Relaxed point defects in MgZn2Te3 (Cc)

Each is one defect in a periodic cell, named by the atoms that it adds and removes. Nearby atoms may have rearranged, and its site needn't be the most stable one. Unless it was free, the lattice is the bulk crystal's, which may come from another functional.

Ru in place of one Mg atom (Mg7RuTe24Zn16, atomic moments summing to 1.7 μB), loosely relaxed in r2SCAN+rVV10:
48
Lattice="-6.297 6.5934 7.1425 -6.297 -6.5934 7.1425 8.8901 6.5934 7.1543" pbc="T T T"
Mg -1.232 -1.117 3.506
Te -2.517 1.181 4.373
Te 1.239 3.195 4.488
Zn -6.277 -1.067 7.134
Mg -2.45 1.127 7.143
Zn -6.281 3.222 7.135
Zn -2.501 5.496 7.127
Ru -6.286 -5.465 7.19
Zn 1.3 3.257 7.156
Zn 5.129 5.469 7.181
Te -3.769 -1.172 7.946
Te 7.681 5.453 7.863
Te 0.009 5.415 7.958
Te 0.16 1.074 8.12
Te -3.792 3.377 8.051
Te 3.78 3.368 8.128
Zn -7.525 -3.279 10.647
Mg -3.761 -1.127 10.703
Zn -7.555 1.092 10.709
Zn -3.768 3.342 10.707
Mg 0.039 5.473 10.716
Zn -3.768 7.682 10.684
Zn 3.868 7.693 10.703
Zn 0.009 1.094 10.778
Zn 3.812 3.331 10.801
Te -5.046 1.187 11.524
Te -1.272 7.778 11.53
Te -8.723 -1.104 11.602
Te -8.85 3.213 11.607
Te -1.287 3.222 11.647
Te -4.941 5.511 11.646
Te 2.651 5.539 11.644
Te 2.529 9.774 11.635
Te -1.161 -1.105 11.665
Te 2.489 1.208 11.741
Mg -4.977 1.121 14.282
Zn -8.795 3.255 14.273
Zn -1.172 3.259 14.304
Zn -4.985 5.478 14.304
Mg -1.23 7.705 14.299
Te -10.036 1.083 15.146
Te 1.362 3.339 15.106
Te -2.359 1.073 15.206
Te -6.305 3.371 15.21
Te -2.49 5.4 15.174
Te 1.388 7.673 15.22
Zn -6.257 3.332 17.867
Mg -2.484 5.488 17.949

Ru in place of one Mg atom (Mg7RuTe24Zn16, charge +2), loosely relaxed in r2SCAN+rVV10:
48
Lattice="-6.297 6.5934 7.1425 -6.297 -6.5934 7.1425 8.8901 6.5934 7.1543" pbc="T T T"
Mg -1.226 -1.061 3.597
Zn -1.218 3.27 3.627
Te -2.557 1.187 4.447
Te 1.245 3.204 4.521
Ru -6.25 -5.456 7.111
Zn -2.519 -3.281 7.083
Zn -6.261 -1.066 7.12
Zn -6.26 3.226 7.116
Zn -2.523 5.434 7.057
Mg -2.436 1.13 7.216
Zn 1.28 3.29 7.189
Zn 5.06 5.546 7.17
Te 7.703 5.606 7.898
Te -3.787 -1.177 7.971
Te -0.044 5.441 7.956
Te 0.205 1.074 8.142
Te -3.81 3.39 8.072
Te 3.801 3.401 8.121
Mg -3.751 -1.124 10.733
Zn -7.518 1.096 10.685
Zn -3.756 3.335 10.729
Mg 0.011 5.476 10.713
Zn -0.014 1.09 10.778
Zn 3.877 3.408 10.775
Zn -3.816 7.681 10.751
Zn 3.837 7.704 10.779
Te -5.035 1.19 11.524
Te -1.305 7.781 11.494
Te -8.711 -1.095 11.558
Te -8.824 3.214 11.581
Te 2.485 9.795 11.645
Te -1.137 -1.096 11.683
Te 2.547 1.214 11.708
Te -1.265 3.208 11.663
Te -4.932 5.495 11.662
Te 2.623 5.523 11.652
Mg -5.015 1.132 14.272
Zn -1.225 3.193 14.295
Zn -4.988 5.459 14.315
Mg -1.25 7.71 14.268
Te -10.126 1.082 15.134
Te -2.463 5.372 15.147
Te 1.391 3.199 15.17
Te -6.35 3.371 15.209
Te 1.372 7.676 15.203
Te -2.407 1.082 15.276
Zn -6.294 3.328 17.858
Mg -2.454 5.424 17.906

Ru in place of one Mg atom (Mg7RuTe24Zn16, charge -2, atomic moments summing to 1.6 μB), loosely relaxed in r2SCAN+rVV10:
48
Lattice="-6.297 6.5934 7.1425 -6.297 -6.5934 7.1425 8.8901 6.5934 7.1543" pbc="T T T"
Mg -1.242 -1.135 3.504
Te -2.507 1.197 4.367
Te 1.237 3.201 4.481
Mg -2.484 1.128 7.134
Zn 1.301 3.25 7.132
Zn 5.172 5.445 7.151
Zn -2.541 5.607 7.194
Te -3.775 -1.184 7.94
Te -3.793 3.394 8.049
Te 0.016 5.423 7.953
Te 0.13 1.08 8.087
Te 3.776 3.376 8.071
Zn -7.548 -3.211 10.628
Zn -3.743 7.695 10.615
Mg -3.745 -1.132 10.695
Zn -7.59 1.112 10.728
Zn -3.743 3.343 10.707
Mg 0.074 5.462 10.715
Zn 3.868 7.685 10.698
Zn 0.162 1.1 10.764
Zn 3.782 3.242 10.757
Te -5.047 1.184 11.525
Te -1.238 7.775 11.517
Te -1.131 -1.082 11.623
Te -8.872 3.223 11.647
Te -1.251 3.201 11.632
Te -4.931 5.518 11.64
Te 2.681 5.511 11.646
Te 2.558 9.793 11.628
Te -8.747 -1.075 11.657
Te 2.557 1.186 11.78
Mg -4.946 1.123 14.29
Zn -8.842 3.159 14.33
Zn -1.101 3.275 14.313
Zn -4.983 5.494 14.29
Zn 2.57 5.491 14.32
Mg -1.216 7.716 14.285
Zn 2.575 9.819 14.31
Ru 2.431 1.087 14.442
Te -10.209 1.089 15.148
Te -2.482 5.403 15.133
Te 1.362 11.969 15.067
Te -2.328 1.07 15.188
Te -6.295 3.37 15.196
Te 1.376 3.355 15.163
Te 1.385 7.667 15.231
Zn -6.225 3.34 17.854
Mg -2.494 5.549 17.912

Ru in place of one Mg atom (Mg7RuTe24Zn16, charge -4), loosely relaxed in r2SCAN+rVV10:
48
Lattice="-6.297 6.5934 7.1425 -6.297 -6.5934 7.1425 8.8901 6.5934 7.1543" pbc="T T T"
Mg -1.264 -1.153 3.493
Te -2.513 1.192 4.357
Te 1.212 3.198 4.404
Zn 1.286 3.246 7.032
Mg -2.574 1.125 7.106
Ru -6.298 -5.506 7.208
Zn 5.233 5.403 7.178
Zn -2.511 5.637 7.267
Te 7.698 5.541 7.938
Te -3.791 -1.209 7.953
Te 0.057 1.104 7.983
Te 3.736 3.357 8.009
Te 0.079 5.421 7.965
Te -3.809 3.414 8.055
Zn -7.621 -3.157 10.563
Zn -3.644 7.696 10.646
Mg -3.706 -1.141 10.702
Zn 0.221 1.133 10.674
Zn 3.793 3.167 10.703
Zn -3.725 3.352 10.707
Mg 0.128 5.428 10.732
Zn 3.858 7.653 10.705
Zn -7.593 1.109 10.768
Te -5.025 1.178 11.546
Te -1.088 -1.052 11.624
Te -1.241 3.193 11.642
Te -4.941 5.524 11.616
Te -1.118 7.769 11.57
Te -8.778 -1.051 11.726
Te -8.876 3.21 11.699
Te 2.719 5.457 11.667
Te 2.62 9.809 11.67
Te 2.552 1.175 11.803
Mg -4.892 1.128 14.314
Zn -5.015 5.517 14.255
Mg -1.174 7.718 14.329
Zn -8.807 3.119 14.391
Zn -1.071 3.334 14.352
Zn 2.502 5.387 14.372
Zn 2.503 9.918 14.39
Te 1.405 3.173 15.134
Te -2.534 5.443 15.118
Te -10.204 1.079 15.203
Te -2.286 1.067 15.186
Te -6.235 3.372 15.236
Te 1.404 7.658 15.276
Zn -6.145 3.37 17.902
Mg -2.495 5.584 17.904

Ru in place of one Mg atom (Mg7RuTe24Zn16, charge -3, atomic moments summing to 0.8 μB), loosely relaxed in r2SCAN+rVV10:
48
Lattice="-6.297 6.5934 7.1425 -6.297 -6.5934 7.1425 8.8901 6.5934 7.1543" pbc="T T T"
Mg -1.257 -1.126 3.454
Te -2.525 1.189 4.368
Te 1.221 3.195 4.444
Mg -2.554 1.125 7.128
Zn 1.282 3.217 7.091
Zn 5.161 5.395 7.175
Zn -2.477 5.595 7.213
Ru -6.309 -5.504 7.336
Te -3.797 -1.213 7.936
Te 7.648 5.493 7.883
Te -3.809 3.418 8.043
Te 0.081 5.419 7.95
Te 0.06 1.084 8.057
Te 3.726 3.336 8.073
Zn -7.584 -3.216 10.58
Zn -3.725 7.693 10.602
Mg -3.736 -1.136 10.686
Zn -7.603 1.111 10.717
Zn -3.737 3.358 10.696
Mg 0.086 5.45 10.718
Zn 3.848 7.677 10.686
Zn 0.189 1.118 10.756
Zn 3.762 3.194 10.765
Te -5.047 1.187 11.514
Te -1.215 7.774 11.53
Te -1.128 -1.073 11.625
Te -8.871 3.229 11.642
Te -1.261 3.207 11.646
Te -4.948 5.53 11.619
Te -8.748 -1.078 11.665
Te 2.688 5.492 11.653
Te 2.573 9.799 11.651
Te 2.543 1.177 11.861
Mg -4.903 1.129 14.284
Zn -8.791 3.162 14.333
Zn -1.117 3.337 14.345
Zn 2.519 5.424 14.346
Zn -5.015 5.524 14.27
Mg -1.208 7.716 14.298
Zn 2.523 9.894 14.362
Te -10.123 1.08 15.141
Te 1.366 3.243 15.125
Te -2.302 1.073 15.179
Te -6.249 3.372 15.204
Te -2.543 5.45 15.153
Te 1.385 7.662 15.227
Zn -6.201 3.351 17.87
Mg -2.506 5.574 17.938

Ru in place of one Mg atom (Mg7RuTe24Zn16, charge -1, atomic moments summing to 2.5 μB), loosely relaxed in r2SCAN+rVV10:
48
Lattice="-6.297 6.5934 7.1425 -6.297 -6.5934 7.1425 8.8901 6.5934 7.1543" pbc="T T T"
Mg -1.248 -1.122 3.534
Te -2.532 1.189 4.389
Te 1.232 3.201 4.484
Ru -6.289 -5.473 7.134
Mg -2.493 1.13 7.146
Zn 1.301 3.248 7.139
Zn -6.312 -1.125 7.163
Zn -2.516 5.537 7.167
Zn 5.146 5.477 7.17
Te 7.647 5.461 7.941
Te -3.783 -1.182 7.953
Te 0.013 5.41 7.963
Te 0.125 1.078 8.079
Te -3.808 3.389 8.06
Te 3.786 3.383 8.076
Zn -7.558 -3.245 10.66
Mg -3.745 -1.131 10.709
Zn -7.563 1.102 10.718
Zn 0.088 1.096 10.741
Zn -3.747 3.343 10.715
Zn 3.827 3.305 10.742
Mg 0.053 5.462 10.722
Zn -3.755 7.689 10.676
Zn 3.854 7.682 10.717
Te -5.041 1.185 11.528
Te -1.247 7.776 11.53
Te -8.734 -1.084 11.641
Te -1.137 -1.083 11.648
Te 2.553 1.188 11.606
Te -8.853 3.215 11.635
Te -1.261 3.199 11.643
Te -4.937 5.511 11.647
Te 2.538 9.788 11.645
Te 2.662 5.51 11.653
Mg -4.981 1.121 14.288
Zn -8.817 3.216 14.308
Zn -1.147 3.254 14.313
Zn -4.991 5.489 14.296
Mg -1.214 7.713 14.295
Zn 2.565 9.864 14.32
Te -2.484 5.398 15.124
Te -10.062 1.081 15.186
Te -2.37 1.074 15.21
Te 1.34 3.317 15.179
Te -6.306 3.375 15.207
Te 1.396 7.667 15.226
Zn -6.246 3.338 17.865
Mg -2.469 5.491 17.889

Ru in place of one Mg atom (Mg7RuTe24Zn16, charge +1, atomic moments summing to 0.8 μB), loosely relaxed in r2SCAN+rVV10:
48
Lattice="-6.297 6.5934 7.1425 -6.297 -6.5934 7.1425 8.8901 6.5934 7.1543" pbc="T T T"
Mg -1.222 -1.109 3.531
Te -2.518 1.179 4.379
Te 1.243 3.216 4.504
Zn -2.554 -3.313 7.101
Zn -6.25 -1.016 7.106
Zn -6.252 3.161 7.107
Zn -2.566 5.477 7.08
Mg -2.395 1.128 7.153
Zn 1.287 3.291 7.172
Zn 5.141 5.498 7.152
Te -3.767 -1.146 7.95
Te -0.052 5.442 7.941
Te -3.788 3.356 8.048
Te 0.219 1.07 8.138
Te 3.798 3.402 8.106
Zn -7.514 -3.288 10.699
Mg -3.739 -1.119 10.708
Zn -7.533 1.092 10.69
Zn -3.743 3.326 10.705
Mg 0.029 5.484 10.698
Zn -3.831 7.686 10.698
Zn 3.869 7.69 10.705
Zn 0.041 1.084 10.79
Zn 3.846 3.368 10.773
Te -5.035 1.185 11.515
Te -1.316 7.779 11.479
Te -8.727 -1.096 11.572
Te -8.839 3.208 11.59
Te -1.251 3.21 11.637
Te -4.932 5.489 11.641
Te 2.643 5.538 11.628
Te 2.509 9.761 11.618
Te -1.127 -1.107 11.656
Te 2.563 1.211 11.748
Mg -4.979 1.119 14.27
Ru 2.534 1.125 14.336
Zn -1.159 3.228 14.278
Zn -4.992 5.445 14.295
Mg -1.268 7.706 14.257
Te 1.449 12.027 15.006
Te -10.175 1.091 15.108
Te 1.428 3.353 15.127
Te -2.472 5.365 15.144
Te -2.346 1.071 15.207
Te -6.351 3.35 15.185
Te 1.354 7.668 15.2
Zn -6.275 3.314 17.834
Mg -2.478 5.446 17.914

Ru in place of one Mg atom (Mg7RuTe24Zn16, charge +2), loosely relaxed in HSE06:
48
Lattice="-6.297 6.5934 7.1425 -6.297 -6.5934 7.1425 8.8901 6.5934 7.1543" pbc="T T T"
Mg -1.224 -1.053 3.589
Zn -1.218 3.26 3.618
Te -2.556 1.177 4.452
Te 1.247 3.221 4.519
Ru -6.244 -5.461 7.109
Zn -2.523 -3.274 7.082
Zn -6.261 -1.072 7.127
Zn -6.26 3.24 7.118
Zn -2.53 5.434 7.062
Mg -2.436 1.123 7.213
Zn 1.29 3.293 7.191
Zn 5.066 5.549 7.168
Te 7.726 5.648 7.892
Te -3.788 -1.169 7.979
Te -0.046 5.443 7.96
Te 0.193 1.078 8.148
Te -3.805 3.377 8.068
Te 3.817 3.394 8.115
Mg -3.751 -1.118 10.731
Zn -7.52 1.095 10.684
Zn -3.756 3.329 10.726
Mg 0.013 5.48 10.71
Zn -0.02 1.09 10.788
Zn 3.872 3.404 10.771
Zn -3.822 7.686 10.754
Zn 3.833 7.7 10.78
Te -5.035 1.18 11.531
Te -1.307 7.77 11.5
Te -8.716 -1.104 11.56
Te -8.823 3.227 11.574
Te 2.492 9.803 11.645
Te -1.148 -1.102 11.68
Te -1.26 3.224 11.658
Te -4.938 5.493 11.658
Te 2.615 5.517 11.657
Te 2.55 1.205 11.756
Mg -5.014 1.126 14.273
Zn -1.224 3.196 14.292
Zn -4.989 5.459 14.317
Mg -1.242 7.708 14.264
Te -10.171 1.089 15.119
Te 1.416 3.158 15.146
Te -6.348 3.359 15.207
Te -2.458 5.381 15.154
Te 1.372 7.682 15.197
Te -2.416 1.084 15.271
Zn -6.293 3.321 17.859
Mg -2.454 5.427 17.91

Ru in place of one Mg atom (Mg7RuTe24Zn16, charge +1, atomic moments summing to 0.8 μB), loosely relaxed in HSE06:
48
Lattice="-6.297 6.5934 7.1425 -6.297 -6.5934 7.1425 8.8901 6.5934 7.1543" pbc="T T T"
Mg -1.217 -1.102 3.52
Te -2.51 1.173 4.385
Te 1.244 3.226 4.497
Zn -2.557 -3.32 7.096
Zn -6.248 -1.015 7.105
Mg -2.398 1.123 7.15
Zn -6.25 3.165 7.099
Zn -2.569 5.485 7.085
Zn 1.292 3.293 7.171
Zn 5.144 5.499 7.154
Te -0.051 5.443 7.945
Te -3.763 -1.149 7.952
Te -3.782 3.352 8.039
Te 0.202 1.074 8.138
Te 3.807 3.395 8.109
Zn -7.513 -3.29 10.685
Mg -3.739 -1.117 10.707
Zn -7.54 1.092 10.695
Zn -3.745 3.322 10.7
Mg 0.03 5.484 10.696
Zn -3.835 7.687 10.696
Zn 3.872 7.69 10.708
Zn 0.04 1.091 10.796
Zn 3.843 3.358 10.779
Te -5.038 1.176 11.522
Te -1.316 7.765 11.488
Te -8.73 -1.105 11.578
Te -8.834 3.227 11.583
Te -1.251 3.225 11.637
Te -4.937 5.487 11.638
Te 2.64 5.534 11.625
Te 2.521 9.774 11.611
Te -1.131 -1.108 11.651
Te 2.563 1.197 11.791
Mg -4.98 1.114 14.27
Ru 2.516 1.118 14.338
Zn -1.151 3.23 14.282
Zn -4.989 5.45 14.298
Mg -1.262 7.704 14.256
Te 1.464 12.034 15.001
Te -10.227 1.093 15.099
Te 1.453 3.342 15.111
Te -2.357 1.074 15.206
Te -6.349 3.346 15.183
Te -2.466 5.371 15.15
Te 1.353 7.674 15.201
Zn -6.272 3.307 17.838
Mg -2.474 5.454 17.917

Ru in place of one Mg atom (Mg7RuTe24Zn16, atomic moments summing to 1.7 μB), relaxed in HSE06:
48
Lattice="-6.297 6.5934 7.1425 -6.297 -6.5934 7.1425 8.8901 6.5934 7.1543" pbc="T T T"
Mg -1.231 -1.112 3.492
Te -2.516 1.174 4.377
Te 1.244 3.204 4.483
Zn -6.278 -1.071 7.134
Mg -2.454 1.124 7.14
Zn -6.283 3.233 7.133
Zn -2.503 5.5 7.127
Ru -6.291 -5.472 7.207
Zn 1.304 3.257 7.154
Zn 5.125 5.471 7.174
Te 7.677 5.457 7.857
Te -3.768 -1.171 7.95
Te -3.788 3.374 8.045
Te 0.01 5.415 7.96
Te 0.14 1.079 8.123
Te 3.789 3.365 8.125
Zn -7.522 -3.286 10.634
Mg -3.76 -1.125 10.702
Zn -7.561 1.093 10.713
Zn -3.767 3.339 10.705
Mg 0.04 5.475 10.714
Zn -3.766 7.686 10.677
Zn 3.864 7.692 10.707
Zn 0.022 1.097 10.79
Zn 3.811 3.315 10.805
Te -5.048 1.178 11.532
Te -1.269 7.767 11.54
Te -8.727 -1.114 11.602
Te -8.846 3.23 11.609
Te -1.281 3.23 11.643
Te -4.947 5.513 11.639
Te 2.649 5.528 11.641
Te 2.536 9.79 11.632
Te -1.163 -1.106 11.655
Te 2.493 1.197 11.79
Mg -4.977 1.118 14.284
Zn -8.798 3.25 14.277
Zn -1.173 3.263 14.303
Zn -4.986 5.485 14.303
Mg -1.223 7.705 14.297
Te -10.048 1.081 15.145
Te 1.367 3.332 15.091
Te -2.367 1.076 15.206
Te -6.299 3.37 15.203
Te -2.486 5.407 15.179
Te 1.39 7.677 15.217
Zn -6.258 3.326 17.862
Mg -2.485 5.501 17.953

Ru in place of one Mg atom (Mg7RuTe24Zn16, charge -1, atomic moments summing to 2.5 μB), relaxed in HSE06:
48
Lattice="-6.297 6.5934 7.1425 -6.297 -6.5934 7.1425 8.8901 6.5934 7.1543" pbc="T T T"
Mg -1.249 -1.121 3.527
Te -2.53 1.182 4.39
Te 1.239 3.207 4.48
Ru -6.294 -5.481 7.139
Mg -2.501 1.125 7.14
Zn 1.303 3.25 7.138
Zn -2.519 5.543 7.17
Zn 5.151 5.482 7.168
Te -3.785 -1.183 7.957
Te 0.014 5.409 7.968
Te 7.644 5.464 7.95
Te 0.102 1.08 8.071
Te -3.805 3.386 8.052
Te 3.795 3.384 8.064
Zn -7.554 -3.246 10.659
Mg -3.745 -1.13 10.709
Zn -7.57 1.102 10.722
Zn 0.094 1.099 10.74
Zn -3.748 3.339 10.711
Zn 3.821 3.291 10.735
Mg 0.058 5.465 10.724
Zn -3.748 7.691 10.67
Zn 3.848 7.684 10.722
Te -5.043 1.175 11.537
Te -1.242 7.766 11.55
Te -8.74 -1.09 11.648
Te -1.139 -1.083 11.64
Te 2.556 1.177 11.618
Te -8.857 3.226 11.637
Te -1.256 3.208 11.638
Te -4.942 5.514 11.636
Te 2.55 9.806 11.642
Te 2.664 5.499 11.651
Mg -4.981 1.117 14.292
Zn -8.817 3.213 14.309
Zn -1.144 3.256 14.311
Zn -4.991 5.493 14.291
Zn 2.571 5.46 14.318
Mg -1.206 7.709 14.302
Zn 2.561 9.878 14.318
Te -2.483 5.398 15.125
Te -10.07 1.084 15.186
Te -2.376 1.078 15.211
Te 1.342 3.311 15.182
Te -6.298 3.376 15.206
Te 1.403 7.671 15.224
Zn -6.242 3.333 17.869
Mg -2.467 5.503 17.89

Ru in place of one Mg atom (Mg7RuTe24Zn16, charge -2, atomic moments summing to 1.6 μB), relaxed in HSE06:
48
Lattice="-6.297 6.5934 7.1425 -6.297 -6.5934 7.1425 8.8901 6.5934 7.1543" pbc="T T T"
Mg -1.243 -1.13 3.493
Te -2.508 1.189 4.372
Te 1.243 3.208 4.468
Mg -2.491 1.125 7.129
Zn 1.3 3.255 7.126
Zn 5.178 5.448 7.155
Zn -2.55 5.615 7.203
Te -3.776 -1.182 7.946
Te -3.791 3.391 8.041
Te 0.015 5.426 7.961
Te 0.112 1.08 8.079
Te 3.779 3.372 8.065
Zn -7.552 -3.213 10.623
Zn -3.743 7.694 10.601
Mg -3.742 -1.128 10.694
Zn -7.593 1.113 10.73
Zn -3.741 3.339 10.701
Mg 0.077 5.463 10.719
Zn 3.865 7.679 10.697
Zn 0.175 1.103 10.764
Zn 3.784 3.228 10.754
Te -5.045 1.177 11.534
Te -1.239 7.766 11.531
Te -1.13 -1.079 11.621
Te -8.868 3.236 11.65
Te -1.245 3.207 11.632
Te -4.936 5.518 11.628
Te 2.682 5.497 11.641
Te 2.574 9.807 11.622
Te -8.752 -1.079 11.667
Te 2.558 1.183 11.802
Mg -4.945 1.119 14.292
Zn -8.85 3.155 14.333
Zn -1.092 3.282 14.316
Zn -4.984 5.492 14.285
Zn 2.567 5.48 14.317
Mg -1.209 7.712 14.291
Zn 2.571 9.836 14.307
Ru 2.421 1.077 14.45
Te -10.23 1.092 15.14
Te -2.483 5.406 15.139
Te 1.365 11.984 15.071
Te -2.333 1.077 15.183
Te 1.39 3.335 15.16
Te -6.294 3.364 15.195
Te 1.39 7.669 15.227
Zn -6.222 3.334 17.859
Mg -2.494 5.567 17.918

Ru in place of one Mg atom (Mg7RuTe24Zn16, charge -4), relaxed in HSE06:
48
Lattice="-6.297 6.5934 7.1425 -6.297 -6.5934 7.1425 8.8901 6.5934 7.1543" pbc="T T T"
Mg -1.262 -1.143 3.471
Te -2.513 1.186 4.362
Te 1.219 3.203 4.405
Zn 1.295 3.25 7.042
Mg -2.572 1.122 7.108
Ru -6.287 -5.514 7.197
Zn 5.236 5.41 7.177
Zn -2.514 5.65 7.265
Te 7.703 5.576 7.925
Te -3.791 -1.209 7.955
Te 0.056 1.099 7.986
Te 3.751 3.352 8.012
Te 0.082 5.425 7.976
Te -3.804 3.413 8.054
Zn -7.617 -3.164 10.551
Zn -3.652 7.695 10.63
Mg -3.709 -1.142 10.7
Zn 0.222 1.132 10.684
Zn 3.79 3.156 10.714
Zn -3.724 3.349 10.71
Mg 0.131 5.435 10.738
Zn 3.855 7.658 10.702
Zn -7.599 1.113 10.767
Te -1.096 -1.053 11.617
Te -5.024 1.169 11.551
Te -1.234 3.203 11.643
Te -4.948 5.525 11.612
Te -1.124 7.763 11.575
Te -8.78 -1.057 11.72
Te -8.875 3.229 11.692
Te 2.718 5.454 11.667
Te 2.62 9.822 11.667
Te 2.545 1.172 11.825
Mg -4.893 1.124 14.313
Zn -5.006 5.51 14.258
Mg -1.169 7.712 14.331
Zn -8.816 3.11 14.386
Zn -1.059 3.335 14.358
Zn 2.495 5.369 14.379
Zn 2.494 9.933 14.394
Te 1.418 3.132 15.126
Te -2.523 5.444 15.132
Te -10.23 1.081 15.192
Te -2.296 1.074 15.182
Te -6.234 3.363 15.228
Te 1.404 7.656 15.274
Zn -6.151 3.366 17.895
Mg -2.497 5.599 17.92

Ru in place of one Mg atom (Mg7RuTe24Zn16, charge -3, atomic moments summing to 0.8 μB), loosely relaxed in HSE06:
48
Lattice="-6.297 6.5934 7.1425 -6.297 -6.5934 7.1425 8.8901 6.5934 7.1543" pbc="T T T"
Mg -1.258 -1.121 3.435
Te -2.525 1.186 4.371
Te 1.224 3.204 4.437
Mg -2.557 1.123 7.128
Zn 1.287 3.22 7.091
Zn 5.17 5.401 7.179
Zn -2.489 5.609 7.211
Ru -6.302 -5.513 7.354
Te -3.797 -1.212 7.939
Te 7.658 5.523 7.872
Te -3.807 3.421 8.038
Te 0.077 5.419 7.956
Te 0.054 1.086 8.064
Te 3.737 3.334 8.07
Zn -7.583 -3.218 10.561
Zn -3.729 7.696 10.587
Mg -3.735 -1.134 10.685
Zn -7.607 1.11 10.722
Zn -3.736 3.348 10.694
Mg 0.089 5.455 10.719
Zn 3.844 7.672 10.688
Zn 0.197 1.118 10.768
Zn 3.763 3.178 10.769
Te -5.047 1.175 11.525
Te -1.219 7.767 11.538
Te -1.132 -1.072 11.626
Te -8.866 3.243 11.64
Te -1.253 3.216 11.643
Te -4.951 5.527 11.61
Te 2.581 9.813 11.645
Te -8.754 -1.088 11.662
Te 2.686 5.479 11.653
Te 2.536 1.178 11.896
Mg -4.906 1.124 14.286
Zn -8.799 3.157 14.332
Zn -1.103 3.338 14.347
Zn -5.009 5.524 14.269
Mg -1.203 7.71 14.301
Zn 2.512 5.404 14.35
Zn 2.516 9.908 14.36
Te -10.151 1.086 15.13
Te 1.38 3.204 15.109
Te -2.309 1.08 15.176
Te -6.247 3.37 15.199
Te -2.534 5.449 15.162
Te 1.387 7.661 15.226
Zn -6.204 3.349 17.869
Mg -2.511 5.596 17.948
